Relaxed structures: amorphous SiO2/HfO2 with an oxide layer of 50% Cs and 50% V

Each slab has the added oxide between SiO2 below and HfO2 above. Learned potentials melted, quenched and relaxed it. DFT then relaxed only its middle, for up to 12 steps.

A slab (Cs4Hf24O108Si24V4), relaxed in r2SCAN:
164
Lattice="10.5 0 0 0 10.5 0 0 0 30" pbc="T T F"
O 8.751 1.072 5.187
O 0.899 1.515 5.304
O 9.747 3.645 5.395
O 7.981 8.925 5.465
O 6.188 0.344 5.665
O 3.649 1.097 5.719
O 9.071 6.394 5.671
Si 9.928 2.061 5.775
Si 7.746 10.481 5.904
O 7.373 4.471 6.044
Si 8.949 4.845 6.176
Si 2.13 1.106 6.303
Si 8.864 7.868 6.346
O 10.311 8.581 6.425
Si 5.07 1.144 6.517
O 5.533 2.681 6.684
O 1.906 10.106 6.879
Si 6.373 3.944 7.194
O 9.815 1.931 7.404
O 2.064 2.247 7.436
O 8.029 0.079 7.51
O 5.334 5.141 7.535
Si 0.784 9.171 7.562
O 9.45 4.824 7.733
O 8.181 7.773 7.831
O 4.922 0.519 8.017
O 1.421 7.861 8.248
Si 9.256 0.728 8.343
O 7.304 3.575 8.488
O 10.433 10.126 8.574
O 3.167 4.187 8.684
Si 4.35 5.271 8.803
Si 2.384 2.801 8.899
O 3.718 6.763 8.883
Si 8.464 4.614 9.027
O 3.253 9.391 9.034
Si 4.064 0.24 9.331
Si 2.621 7.954 9.295
Si 8.055 7.597 9.456
O 0.993 3.005 9.594
O 7.803 6 9.559
O 3.222 1.598 9.681
O 8.91 1.145 9.857
O 9.498 8.031 10.043
O 5.236 4.702 10.115
O 9.259 4.033 10.285
O 6.894 8.389 10.35
O 4.994 10.242 10.527
O 1.721 8.191 10.656
Si 0.194 3.58 10.845
Si 0.144 8.479 11.099
O 1.069 4.861 11.344
Si 5.742 9.066 11.35
Si 9.48 0.977 11.385
Si 5.752 4.197 11.609
O 10.28 10.032 11.554
O 10.467 2.242 11.768
O 5.785 2.522 11.895
O 4.744 7.816 11.882
O 7.239 4.658 12.076
O 8.187 1.186 12.324
O 0.044 7.37 12.266
O 4.652 5.05 12.515
Si 0.852 5.987 12.553
O 6.224 10.106 12.553
Si 6.612 1.273 12.748
Si 4.09 6.567 12.837
O 2.436 6.402 12.867
O 10.218 5.079 13.34
V 8.372 5.037 13.468
O 7.853 6.437 14.019
O 6.383 1.602 14.298
O 4.601 6.939 14.325
Cs 3.355 2.603 14.478
O 8.17 3.871 14.657
O 0.113 7.096 14.916
Cs 7.043 8.959 15.479
O 5.79 4.532 15.651
V 4.675 5.834 15.787
O 3.213 5.152 15.887
Hf 6.889 2.81 16.015
O 10.29 9.502 16.018
Cs 3.166 9.443 16.149
O 8.61 1.287 16.206
O 0.88 1.462 16.274
Cs 0.27 4.346 16.382
V 10.414 7.723 16.375
V 10.072 0.58 16.695
O 5.268 2.088 16.937
O 5.003 6.961 17.038
O 8.906 7.172 17.035
O 1.387 7.292 17.154
O 7.772 3.256 17.743
O 9.901 0.47 18.491
O 3.612 0.346 18.676
O 6.811 8.507 18.787
Hf 4.88 1.813 18.866
O 6.846 5.966 18.929
O 3.33 8.311 18.922
O 10.317 8.413 18.922
O 6.815 0.923 18.983
O 3.277 5.821 18.956
O 10.32 5.847 18.955
Hf 8.565 2.012 19.079
Hf 5.09 7.233 19.117
Hf 8.543 7.279 19.106
O 2.924 2.831 19.158
O 0.127 2.868 19.187
Hf 1.579 7.259 19.233
Si 1.534 2.4 19.892
O 5.227 3.549 20.012
O 8.447 3.522 20.421
Hf 3.39 4.588 20.42
Hf 6.815 4.738 20.444
Hf 3.406 9.812 20.357
Hf 6.796 9.903 20.374
Hf 10.254 9.85 20.355
Hf 10.271 4.649 20.476
O 1.486 0.945 20.63
O 5.12 8.712 20.632
O 8.533 8.769 20.62
O 1.557 8.867 20.636
O 5.014 0.788 20.847
O 8.659 0.812 20.835
O 1.538 6.042 20.897
O 5.058 5.989 20.87
O 8.587 6.043 20.875
O 1.569 3.569 21.029
O 3.31 4.921 22.525
O 6.812 4.923 22.523
O 10.319 4.929 22.527
O 3.312 10.173 22.52
O 6.816 10.172 22.521
O 10.311 10.178 22.522
O 3.313 2.199 22.717
O 6.815 2.199 22.716
O 10.314 2.206 22.713
O 3.313 7.448 22.719
O 6.815 7.449 22.717
O 10.315 7.455 22.716
Hf 1.561 1.088 23.003
Hf 5.063 1.086 23.004
Hf 8.565 1.087 23.006
Hf 1.563 6.336 23.011
Hf 5.063 6.335 23.008
Hf 8.566 6.338 23.007
Hf 3.313 3.671 24.108
Hf 6.814 3.67 24.106
Hf 10.315 3.672 24.108
Hf 3.315 8.922 24.105
Hf 6.816 8.922 24.106
Hf 10.315 8.924 24.107
O 1.562 2.522 24.532
O 5.064 2.522 24.531
O 8.566 2.523 24.534
O 1.564 4.965 24.487
O 5.062 4.964 24.48
O 8.561 4.964 24.478
O 1.564 7.776 24.535
O 5.064 7.773 24.531
O 8.566 7.773 24.534
O 1.562 10.217 24.475
O 5.063 10.214 24.477
O 8.562 10.215 24.481

A slab (Cs4Hf24O108Si24V4), relaxed in r2SCAN:
164
Lattice="10.5 0 0 0 10.5 0 0 0 31" pbc="T T F"
O 8.5 3.417 5.246
O 6.526 1.433 5.764
Si 7.221 2.867 6.165
O 3.839 0.305 6.334
O 5.876 3.805 6.378
Si 9.366 3.855 6.635
Si 5.399 0.698 6.73
O 9.153 5.465 6.787
O 0.466 3.497 6.855
O 6.089 9.77 6.998
O 1.533 9.385 7.185
Si 2.679 0.043 7.481
O 8.234 2.994 7.517
O 3.312 3.668 7.478
O 7.688 7.738 7.576
O 1.906 1.447 7.713
Si 4.943 3.433 7.689
Si 1.785 3.06 7.78
O 5.182 1.82 7.921
Si 8.811 6.591 7.908
O 10.291 7.312 8.101
Si 6.584 8.789 8.165
Si 1.046 8.331 8.364
O 2.461 7.602 8.807
O 5.242 8.067 8.788
O 3.459 9.999 8.827
O 5.672 4.279 8.868
O 8.081 5.749 9.106
O 7.314 9.8 9.214
O 1.367 3.552 9.277
Si 3.756 8.474 9.359
O 0.505 9.265 9.578
Si 6.741 5.092 9.837
O 5.986 6.299 10.578
O 9.146 0.247 10.85
Si 1.325 3.929 10.847
Si 7.694 9.957 10.775
O 3.951 8.038 10.895
Si 0.106 10.007 10.895
O 7.234 4.049 11.017
O 1.304 0.486 11.337
O 2.868 3.759 11.371
O 0.612 5.306 11.354
O 8.114 8.497 11.385
O 6.512 0.134 11.616
O 0.428 2.827 11.645
Si 5.155 7.188 11.676
O 4.699 1.895 11.965
O 0.088 8.859 12.041
Si 1 1.588 12.47
Si 3.572 2.869 12.52
O 4.265 6.001 12.471
Si 5.186 0.416 12.556
Si 7.578 4.026 12.602
Si 9.175 8.257 12.563
O 5.926 7.969 12.782
O 3.93 10.052 12.801
O 9.117 4.299 12.877
Si 10.335 5.374 12.852
O 9.428 6.756 12.961
O 2.332 2.068 13.276
O 7.283 2.65 13.405
O 6.607 5.071 13.393
O 10.447 0.953 13.52
Cs 2.349 7.855 13.481
Si 5.026 5.196 13.62
O 4.25 3.76 13.718
O 8.954 9.164 13.927
O 5.787 0.717 14.108
O 0.829 5.303 14.063
Si 9.517 0.073 14.483
Si 6.934 1.694 14.634
O 8.27 0.893 15.051
O 4.795 5.833 15.124
Cs 3.322 0.23 15.54
O 10.398 10.294 15.847
Cs 2.214 3.973 16.02
O 6.468 2.329 16.1
O 10.11 2.574 16.322
O 6.322 7.938 16.261
V 5.062 6.975 16.417
Cs 9.354 7.363 16.382
O 3.503 7.911 16.597
V 10.217 1.154 17.048
V 5.932 2.228 17.802
O 1.215 1.168 17.932
O 5.092 6.171 17.926
O 4.997 3.501 18.03
O 1.503 6.241 17.986
V 2.491 7.648 18.018
O 4.893 0.889 18.065
O 8.872 0.94 18.133
O 1.553 8.975 18.224
O 6.727 2.029 19.466
O 3.228 7.261 19.576
Hf 1.525 0.278 19.708
O 10.156 7.025 19.843
O 6.927 7.168 19.788
O 10.152 9.723 19.845
O 10.172 4.535 19.879
O 6.833 4.677 19.867
O 3.266 4.759 19.94
Hf 5.138 5.885 19.923
O 3.402 9.793 19.856
Hf 1.384 5.752 20.048
O 6.763 10.004 19.998
Hf 4.95 0.587 20.139
Hf 8.581 0.552 20.089
O 2.933 1.735 20.284
Hf 8.494 5.945 20.316
O 0.16 1.604 20.494
Hf 6.742 3.251 21.294
O 8.385 2.07 21.441
Hf 10.134 3.229 21.399
Hf 3.387 3.334 21.355
O 4.99 7.29 21.413
Hf 10.268 8.423 21.365
Hf 3.266 8.45 21.372
Hf 6.772 8.485 21.357
O 5.105 2.074 21.508
O 1.561 7.159 21.518
O 1.526 9.746 21.746
O 1.489 4.257 21.762
O 5.067 4.583 21.78
O 8.503 7.282 21.78
O 8.549 9.786 21.834
O 8.481 4.565 21.867
O 4.987 9.789 21.852
O 3.264 3.367 23.496
O 6.76 3.371 23.499
O 10.266 3.374 23.494
O 3.265 8.619 23.487
O 6.765 8.622 23.491
O 10.265 8.624 23.495
O 3.266 0.645 23.689
O 6.767 0.65 23.684
O 10.266 0.65 23.681
O 3.264 5.893 23.683
O 6.766 5.897 23.686
O 10.264 5.901 23.692
Hf 1.512 4.782 23.978
Hf 5.015 4.778 23.977
Hf 8.516 4.785 23.98
Hf 1.515 10.033 23.973
Hf 5.017 10.032 23.974
Hf 8.516 10.033 23.974
Hf 3.266 2.116 25.08
Hf 6.766 2.115 25.079
Hf 10.267 2.117 25.076
Hf 3.266 7.366 25.071
Hf 6.766 7.369 25.075
Hf 10.266 7.371 25.08
O 8.517 3.409 25.45
O 1.518 8.661 25.446
O 5.014 8.661 25.445
O 8.515 8.663 25.448
O 1.514 0.967 25.502
O 5.018 0.969 25.501
O 8.517 0.968 25.502
O 1.511 3.409 25.452
O 5.011 3.411 25.456
O 1.517 6.22 25.503
O 5.015 6.22 25.497
O 8.513 6.221 25.508

A slab (Cs4Hf24O108Si24V4), relaxed in r2SCAN:
164
Lattice="10.5 0 0 0 10.5 0 0 0 30" pbc="T T F"
O 1.021 2.878 5.189
O 8.848 3.365 5.168
O 9.662 0.844 5.319
O 8.934 8.699 5.316
O 3.728 3.622 5.354
O 1.872 5.429 5.375
O 8.555 5.945 5.398
O 5.6 1.878 5.657
Si 10.038 2.383 5.708
O 6.349 4.383 5.65
Si 2.183 3.877 5.784
Si 7.954 4.515 5.915
O 3.03 7.819 6.003
Si 5.149 3.364 6.102
Si 9.135 7.288 6.117
Si 8.817 10.15 6.051
O 4.617 9.996 6.171
O 7.244 10.468 6.167
Si 1.817 6.752 6.33
O 0.26 7.228 6.295
Si 5.798 0.552 6.547
Si 4.233 8.568 6.837
O 5.679 7.827 7.032
O 10.024 2.492 7.336
O 2.139 3.711 7.405
O 8.171 4.303 7.53
O 8.223 7.359 7.476
O 9.385 9.998 7.552
O 4.959 3.397 7.73
O 2.187 6.271 7.842
O 5.723 0.973 8.129
Si 6.803 7.678 8.201
Si 9.48 3.697 8.278
O 1.15 9.013 8.349
O 0.044 4.913 8.381
Si 1.66 4.864 8.437
O 3.749 8.803 8.351
Si 10.202 9.527 8.833
Si 5.286 2.332 8.924
O 6.252 6.509 9.202
O 7.077 8.94 9.244
Si 2.455 8.812 9.274
O 9.517 8.327 9.722
O 10.349 0.277 9.848
O 6.491 2.915 9.85
O 9.276 3.168 9.771
O 2.168 4.601 9.923
O 4.064 2.076 9.986
O 2.348 7.501 10.208
O 2.592 10.051 10.292
Si 8.123 8.665 10.505
Si 6.096 6.567 10.824
O 7.377 7.477 11.341
Si 9.998 0.255 11.44
Si 9.491 3.229 11.375
Si 6.506 3.522 11.364
O 6.072 5.072 11.387
O 4.706 7.208 11.36
Si 1.842 4.512 11.514
O 8.584 9.88 11.514
Si 3.881 2.192 11.619
Si 3.1 7.249 11.622
O 0.237 4.238 11.734
O 9.851 1.766 11.927
Si 2.398 10.055 11.896
O 2.726 3.255 12.015
O 8.01 3.541 11.976
O 5.355 2.667 12.173
O 2.417 5.888 12.195
O 0.81 10.194 12.243
O 3.373 0.797 12.329
O 2.86 8.607 12.518
Cs 6.228 9.657 13.896
O 8.786 0.905 14.688
O 8.758 8.321 14.936
O 1.824 4.56 15.654
O 6.524 7.298 15.776
Cs 1.522 1.452 15.926
Cs 6.807 4.479 15.921
Cs 1.004 7.659 15.893
O 6.381 1.625 16.047
V 8.564 0.857 16.294
V 7.937 7.914 16.314
O 7.208 9.82 16.465
V 2.987 4.623 16.797
O 9.055 2.442 16.9
O 3.928 3.182 16.866
O 3.802 6.135 16.881
O 8.944 6.546 16.882
O 9.688 10.22 16.935
O 4.53 10.202 16.972
V 6.043 0.475 17.172
O 7.61 0.796 18.397
O 2.464 4.543 18.504
O 7.9 8.22 18.54
O 2.672 8.234 18.648
O 2.685 1.161 18.708
O 7.845 4.65 18.675
O 10.361 4.658 18.729
O 5.237 1.252 18.754
O 10.413 8.141 18.798
O 5.178 8.186 18.815
Hf 9.171 3.007 18.92
O 5.053 4.682 18.897
Hf 9.089 6.386 18.926
O 10.286 1.201 18.958
Hf 3.965 6.544 18.974
Hf 3.828 9.887 19.047
Hf 9.209 9.851 19.029
Hf 3.892 2.894 19.063
Hf 6.585 1.117 20.313
Hf 1.295 1.184 20.287
O 7.707 2.798 20.34
Hf 1.215 4.675 20.269
Hf 6.531 4.658 20.256
O 2.459 6.363 20.349
Hf 1.304 8.144 20.253
Hf 6.584 8.168 20.26
O 7.684 6.441 20.425
O 2.442 2.972 20.482
O 2.417 9.916 20.519
O 7.743 9.9 20.528
O 5.181 2.861 20.721
O 10.411 2.993 20.713
O 10.422 6.385 20.691
O 5.188 6.453 20.717
O 10.433 9.876 20.715
O 5.154 9.962 20.682
O 1.068 1.167 22.378
O 6.321 1.17 22.398
O 1.068 4.662 22.382
O 6.319 4.669 22.397
O 1.069 8.168 22.38
O 6.321 8.164 22.396
O 3.793 1.166 22.585
O 9.04 1.163 22.581
O 3.794 4.663 22.587
O 9.039 4.665 22.575
O 3.795 8.168 22.586
O 9.04 8.163 22.572
Hf 4.911 2.914 22.883
Hf 10.157 2.915 22.86
Hf 4.912 6.416 22.88
Hf 10.159 6.414 22.86
Hf 4.909 9.917 22.879
Hf 10.157 9.914 22.859
Hf 2.316 1.164 23.968
Hf 7.576 1.163 23.979
Hf 2.32 4.662 23.97
Hf 7.576 4.664 23.976
Hf 2.32 8.165 23.967
Hf 7.577 8.162 23.975
O 1.026 2.914 24.335
O 1.027 6.415 24.334
O 1.024 9.92 24.333
O 3.468 2.912 24.404
O 6.282 2.918 24.356
O 8.724 2.915 24.393
O 3.466 6.414 24.396
O 6.28 6.416 24.356
O 8.725 6.414 24.391
O 3.465 9.915 24.4
O 6.28 9.917 24.351
O 8.724 9.908 24.393

A slab (Cs4Hf24O108Si24V4), relaxed in r2SCAN:
164
Lattice="10.5 0 0 0 10.5 0 0 0 31" pbc="T T F"
O 0.058 4.29 5.508
O 0.013 8.662 5.5
O 9.067 2.102 5.616
O 8.322 10.027 5.578
O 1.52 6.485 5.75
O 8.272 7.332 5.773
O 2.578 8.879 5.839
O 6.614 1.457 5.897
O 2.605 4.09 5.873
O 8.034 4.657 5.97
Si 9.034 8.709 6.149
Si 9.26 3.594 6.177
Si 1.323 4.971 6.247
Si 1.286 8.006 6.228
Si 8.101 0.973 6.252
O 4.821 10.1 6.263
O 4.25 2.17 6.357
O 4.728 7.453 6.394
O 4.949 4.838 6.695
Si 3.943 8.838 6.69
Si 5.319 1.043 6.753
Si 3.852 3.66 6.785
Si 8.076 6.075 6.777
Si 5.199 6.271 7.4
O 6.773 6.34 7.661
O 9.481 3.463 7.794
O 1.049 8.034 7.84
O 9.126 8.83 7.774
O 8.233 0.871 7.875
O 1.112 4.947 7.875
O 9.29 6.03 7.858
O 5.707 0.946 8.343
O 3.523 3.583 8.345
O 3.565 8.89 8.269
Si 10.117 4.784 8.498
O 4.507 6.543 8.847
Si 10.39 8.672 8.776
Si 7.152 0.854 9.094
O 1.491 1.993 9.122
O 0.377 10.091 9.396
Si 3.848 7.884 9.507
Si 2.744 2.954 9.563
O 10.039 7.708 10.019
Si 0.727 0.975 10.143
O 7.373 2.144 10.062
O 10.017 4.678 10.076
O 7.365 10.065 10.096
O 2.59 7.4 10.41
O 3.739 2.045 10.455
O 2.236 4.164 10.509
O 4.773 8.773 10.494
O 9.878 1.677 10.663
Si 8.446 2.067 11.285
O 1.68 0.769 11.452
Si 9.877 7.643 11.627
Si 9.703 4.666 11.66
Si 7.585 9.85 11.72
Si 3.114 1.473 11.855
O 8.564 3.537 11.98
O 9.255 6.182 12.046
Si 2.42 7.282 12.037
O 8.822 8.819 12.044
Si 4.652 9.285 12.041
Si 2.114 4.247 12.121
O 4.143 0.31 12.265
O 7.993 0.846 12.28
O 0.861 7.743 12.319
O 0.524 4.235 12.491
O 2.653 5.735 12.542
O 6.243 9.305 12.474
O 2.814 2.875 12.712
O 3.564 8.245 12.7
O 2.897 0.616 14.811
O 5.303 1.819 15.258
O 5.069 7.202 15.427
Cs 6.525 4.422 15.46
Cs 0.301 1.193 15.828
V 3.842 1.395 15.935
Cs 6.86 9.99 16.202
O 2.992 2.845 16.576
V 4.449 7.131 16.931
O 9.192 3.366 16.97
O 3.052 8.154 17.097
O 4.071 5.456 17.291
O 4.189 0.367 17.358
Cs 0.713 5.891 17.699
O 5.655 7.878 17.961
O 7.341 1.776 18.146
O 1.444 0.139 18.255
Hf 3.535 3.724 18.311
V 8.505 3.019 18.426
Hf 3.053 9.614 18.567
O 7.746 4.531 18.904
O 5.145 3.098 19.22
O 9.822 2.375 19.497
O 2.331 2.474 19.463
O 7.474 9.938 19.624
O 2.324 7.75 19.718
O 4.872 9.943 19.688
Hf 6.226 1.095 19.878
O 3.052 4.903 19.904
Hf 6.06 8.2 19.926
Hf 0.964 0.904 20.093
O 5.431 6.232 20.063
O 0.004 9.361 20.068
O 10.447 6.707 20.268
Hf 6.277 4.471 20.436
O 2.522 10.163 20.588
O 7.314 2.622 20.662
V 0.895 8.012 20.726
O 7.791 7.733 20.854
O 4.523 1.591 21.338
Hf 3.11 3.147 21.254
O 9.658 4.526 21.382
Hf 3.596 6.253 21.447
O 9.819 0.75 21.514
O 4.681 8.135 21.466
Hf 8.575 9.639 21.467
Hf 9.118 2.691 21.566
O 6.564 0.189 21.754
Hf 8.98 6.361 21.817
Hf 4.215 10.121 21.776
O 1.702 1.83 21.899
O 4.744 4.394 21.855
O 7.19 5.068 22.169
O 2.246 4.759 22.282
O 1.992 7.477 22.259
O 10.037 8.245 22.252
O 7.888 2.291 23.163
O 10.407 2.772 23.337
O 2.94 10.379 23.331
O 10.193 6.016 23.485
O 7.942 7.101 23.506
O 4.525 6.315 23.622
O 8.114 9.931 23.561
O 5.429 9.689 23.703
Hf 1.318 1.138 23.903
Hf 1.032 4.484 23.867
Hf 6.017 4.796 23.888
Hf 6.459 1.035 23.971
O 5.322 2.874 24.043
Hf 0.924 7.745 24.125
O 0.466 9.714 24.239
O 2.345 3.034 24.395
Hf 6.596 8.218 24.65
Hf 9.016 2.72 24.813
O 7.65 4.215 24.935
O 1.96 5.94 24.874
Hf 8.805 6.027 25.03
Hf 3.804 9.854 25.106
O 6.527 6.29 25.337
O 2.508 8.268 25.332
Hf 9.189 9.998 25.272
O 10.337 1.27 25.424
Hf 3.815 6.528 25.437
O 7.839 1.176 25.479
Hf 3.931 2.625 25.476
O 10.112 4.408 25.456
O 9.888 7.687 25.516
O 2.609 0.917 25.636
O 5.123 0.935 25.596
O 4.893 8.241 25.87
O 4.262 4.575 25.951
O 7.655 8.976 26.043

A slab (Cs4Hf24O108Si24V4), relaxed in r2SCAN:
164
Lattice="10.5 0 0 0 10.5 0 0 0 30" pbc="T T F"
O 4.976 3.59 5.17
O 7.311 4.863 5.221
O 5.118 6.359 5.23
O 6.064 8.851 5.282
O 5.819 0.955 5.371
O 8.28 0.032 5.503
O 0.345 1.408 5.549
O 8.697 2.614 5.476
O 3.318 1.573 5.648
Si 5.746 4.946 5.686
Si 4.845 2.131 5.922
O 3.46 8.271 5.885
Si 6.719 10.214 5.907
Si 8.514 4.124 6.034
O 9.864 5.05 5.979
Si 5.002 7.804 5.96
Si 9.296 1.217 6.052
Si 1.825 1.175 6.226
O 1.703 10.051 6.232
O 1.164 7.209 6.437
Si 2.095 8.552 6.712
Si 0.31 5.913 7.011
O 5.679 4.941 7.319
O 5.481 2.404 7.432
O 1.847 2.175 7.514
O 7.958 3.794 7.53
O 6.62 9.999 7.544
O 5.318 7.782 7.56
O 9.252 0.925 7.682
O 1.253 4.799 7.744
Si 6.4 3.652 8.003
O 9.771 6.56 8.037
O 2.117 8.838 8.31
Si 1.799 3.466 8.493
Si 5.643 9.071 8.493
O 8.858 8.914 8.711
O 4.357 10.012 8.811
Si 8.984 0.017 8.989
Si 9.407 7.496 9.276
O 3.13 3.877 9.351
Si 2.875 9.756 9.395
O 0.761 2.827 9.639
O 6.553 3.639 9.576
O 10.36 0.217 9.78
O 2.346 0.715 9.839
O 6.081 8.49 9.943
O 7.769 0.533 9.952
O 8.275 6.646 10.064
Si 0.898 1.339 10.285
O 0.133 7.731 10.314
O 3.35 6.13 10.686
O 2.815 8.865 10.714
Si 3.361 4.477 10.905
Si 6.434 3.731 11.163
O 4.924 4.191 11.447
Si 7.393 0.748 11.533
Si 3.111 7.492 11.499
Si 8.097 6.362 11.641
Si 5.973 8.517 11.576
O 6.73 2.232 11.742
O 7.486 4.842 11.82
O 0.696 1.266 11.883
Si 0.22 7.741 11.948
O 2.42 3.919 12.016
O 6.293 10.083 11.964
O 7.068 7.488 12.195
O 4.553 7.943 12.17
O 9.554 6.62 12.378
O 1.741 7.296 12.395
O 8.695 0.651 12.451
O 10.421 9.208 12.514
Si 10.25 0.312 12.901
Cs 3.473 1.115 13.097
Cs 0.173 3.871 13.808
O 0.162 0.735 14.338
Cs 4.791 5.395 14.488
O 5.537 2.391 14.836
O 5.53 8.2 14.908
O 6.991 0.065 15.221
O 8.178 7.965 15.629
V 6.724 8.85 15.768
V 6.501 1.604 15.872
O 2.402 6.296 15.934
O 8 2.621 16.17
O 8.473 5.385 16.676
V 1.309 6.205 17.118
Cs 0.096 0.781 17.189
O 0.615 4.663 17.204
O 0.115 7.499 17.171
O 5.644 1.225 17.271
V 7.963 3.937 17.332
O 6.51 8.525 17.47
Hf 8.472 7.347 17.594
O 6.343 4.148 17.683
O 8.924 3.466 18.745
O 1.803 6.306 18.875
O 7.134 6.604 18.941
O 9.078 8.885 18.859
O 1.425 9.571 19.14
O 4.202 9.61 19.126
O 4.073 2.738 19.197
O 9.608 6.22 19.181
Hf 5.216 0.91 19.3
O 1.178 2.705 19.27
O 4.588 6.154 19.298
Hf 0.405 4.449 19.378
Hf 0.455 7.96 19.465
Hf 5.652 8.069 19.544
Hf 5.445 4.248 19.607
O 6.659 10.049 19.741
O 6.58 2.336 19.851
Hf 2.641 2.598 20.712
Hf 8.279 2.816 20.72
Hf 3.084 6.222 20.72
Hf 8.224 6.251 20.704
Hf 8.333 9.588 20.677
Hf 2.774 9.727 20.681
O 1.799 4.606 20.841
O 7.045 4.6 20.806
O 9.076 0.972 21
O 1.818 7.828 20.977
O 7.06 7.926 21.033
O 1.781 0.885 21.108
O 4.305 0.925 21.117
O 9.606 4.405 21.109
O 4.285 4.436 21.228
O 4.354 7.954 21.158
O 9.65 7.973 21.169
O 3.152 2.7 22.831
O 8.403 2.696 22.83
O 3.154 6.193 22.826
O 8.401 6.198 22.826
O 3.151 9.709 22.823
O 8.4 9.708 22.822
O 0.427 2.698 23.029
O 5.677 2.695 23.02
O 0.424 6.195 23.023
O 5.675 6.191 23.026
O 0.425 9.699 23.019
O 5.674 9.694 23.023
Hf 4.558 0.945 23.312
Hf 9.808 0.948 23.314
Hf 4.559 4.441 23.317
Hf 9.811 4.444 23.317
Hf 4.564 7.943 23.313
Hf 9.812 7.948 23.31
Hf 1.895 2.696 24.417
Hf 7.142 2.692 24.412
Hf 1.897 6.195 24.408
Hf 7.147 6.192 24.411
Hf 1.896 9.7 24.407
Hf 7.147 9.696 24.408
O 0.743 0.945 24.841
O 3.185 0.948 24.785
O 5.991 0.945 24.837
O 8.434 0.944 24.787
O 0.746 4.449 24.843
O 3.187 4.447 24.789
O 5.994 4.44 24.842
O 8.434 4.447 24.786
O 0.749 7.947 24.831
O 3.188 7.949 24.779
O 6 7.943 24.838
O 8.439 7.949 24.779

A slab (Cs4Hf24O108Si24V4), relaxed in r2SCAN:
164
Lattice="10.5 0 0 0 10.5 0 0 0 31" pbc="T T F"
O 4.485 0.013 5.114
O 4.401 7.62 5.177
O 4.502 2.638 5.66
Si 3.951 9.093 5.713
O 2.312 8.982 5.754
O 3.802 5.15 5.856
Si 5.057 1.201 6.111
O 6.688 1.162 6.276
O 2.048 3.235 6.488
Si 3.596 3.694 6.505
Si 4.222 6.594 6.457
O 0.42 6.954 6.891
Si 1.615 8.083 6.963
O 10.227 4.294 7.114
O 8.996 0.065 7.163
O 5.656 6.439 7.2
O 4.698 9.013 7.177
O 8.428 6.353 7.389
O 2.917 7.122 7.372
Si 7.608 0.792 7.592
O 4.47 0.941 7.628
Si 0.862 3.185 7.589
Si 9.959 5.845 7.63
O 0.477 1.61 7.771
O 0.916 9.347 7.764
Si 10.395 0.1 8.025
O 4.059 3.789 8.052
Si 6.963 6.134 8.092
Si 5.059 10.08 8.324
O 6.933 4.547 8.382
O 8.03 2.126 8.463
O 6.671 10.283 8.491
O 1.39 3.783 9.015
Si 7.141 3.255 9.309
O 10.023 5.512 9.281
O 6.872 7.079 9.439
O 5.734 2.481 9.533
Si 4.225 3.089 9.478
O 10.203 0.204 9.608
O 4.253 9.54 9.581
O 3.282 1.861 9.947
Si 0.306 4.294 10.097
O 10.073 2.855 10.531
O 4.136 4.262 10.609
O 7.512 3.765 10.828
Si 10.364 1.252 10.85
Si 6.888 7.552 11.015
Si 4.039 9.043 11.118
O 1.061 4.969 11.312
O 5.479 8.318 11.434
O 8.109 8.584 11.352
O 1.346 1.152 11.507
Si 2.935 1.332 11.457
O 2.738 8.181 11.474
O 3.791 0.006 11.828
O 9.274 0.528 11.797
O 7.004 6.17 11.868
Cs 6.487 0.933 12.026
O 0.197 8.811 12.06
Si 4.069 3.984 12.206
Si 7.116 4.597 12.213
Si 9.232 9.426 12.268
O 3.523 2.471 12.465
O 5.616 4.032 12.767
Si 1.481 5.283 12.844
Si 1.634 8.355 12.767
O 3.113 5.009 12.969
O 1.273 6.811 13.213
O 8.014 4.226 13.474
O 0.685 4.32 13.816
O 8.668 9.536 13.764
O 2.161 9.2 13.954
O 9.327 1.83 14.23
O 6.587 1.601 14.81
Hf 9.61 3.706 14.9
Hf 8.256 0.545 15.074
Hf 6.324 3.616 15.245
O 5.868 5.678 15.211
O 6.837 8.432 15.46
O 7.957 3.791 16.153
Cs 2.614 5.138 16.21
O 9.895 5.487 16.17
V 6.313 7.06 16.208
Cs 4.156 10.379 16.284
O 0.318 2.956 16.372
Cs 0.552 8.392 16.487
O 4.997 3.134 16.636
O 9.202 0.613 16.821
O 1.442 0.588 16.913
V 0.184 1.508 17.313
O 5.095 7.538 17.315
O 7.418 6.456 17.47
V 9.007 5.485 17.626
Si 4.988 3.118 18.292
O 9.192 4.101 18.598
O 4.334 4.624 18.612
O 9.81 6.599 18.558
O 6.514 3.065 18.8
O 4.188 1.87 18.944
O 0.208 1.784 19.044
O 1.837 4.091 19.205
Hf 6.083 7.428 19.229
O 10.383 9.066 19.345
O 2.115 6.602 19.6
V 3.026 5.182 19.724
O 2.844 9.638 19.686
O 7.785 8.202 19.879
O 7.998 0.572 19.959
O 5.465 9.392 19.981
O 6.738 5.781 20.147
Hf 0.05 3.73 20.182
Hf 9.976 0.186 20.268
O 4.432 6.882 20.284
Hf 4.035 0.46 20.474
Hf 7.262 2.419 20.483
Hf 9.664 7.519 20.478
O 10.168 5.442 21.073
Hf 2.783 8.132 21.051
O 9.215 2.527 21.238
O 5.987 1.043 21.336
O 3.557 4.677 21.316
Hf 6.952 9.609 21.361
Hf 5.514 5.586 21.629
O 1.191 3.242 21.734
O 6.154 3.545 21.746
O 0.847 7.998 21.664
O 9.024 9.477 21.672
O 0.776 0.471 21.778
O 3.704 1.899 22.102
O 6.437 7.832 22.239
O 3.458 9.811 22.171
O 9.037 7.104 22.493
O 3.439 7.147 22.741
Hf 0.074 1.959 22.973
Hf 2.777 3.613 23.02
Hf 5.457 1.91 23.242
Hf 10.226 5.522 23.282
Hf 10.113 8.861 23.343
O 6.283 10.361 23.45
O 6.227 5.582 23.458
O 1.738 5.232 23.595
Hf 2.642 0.141 23.83
O 9.832 3.566 23.876
Hf 7.504 7.184 23.911
O 9.79 0.398 23.973
O 1.89 2.069 24.002
O 4.524 3.693 24.104
O 1.357 9.196 24.133
O 7.312 2.272 24.168
O 0.27 7.107 24.381
Hf 2.361 7.265 24.385
O 8.446 8.863 24.529
O 8.568 5.606 24.617
O 4.358 0.883 24.654
Hf 8.08 0.522 25.088
Hf 5.165 5.406 25.127
O 3.478 8.997 25.085
Hf 5.398 9.448 25.067
O 5.963 7.476 25.237
Hf 8.204 3.649 25.302
O 3.411 6.137 25.629
O 6.55 4.407 26.101
O 8.802 1.993 26.207
O 6.638 10.329 26.258
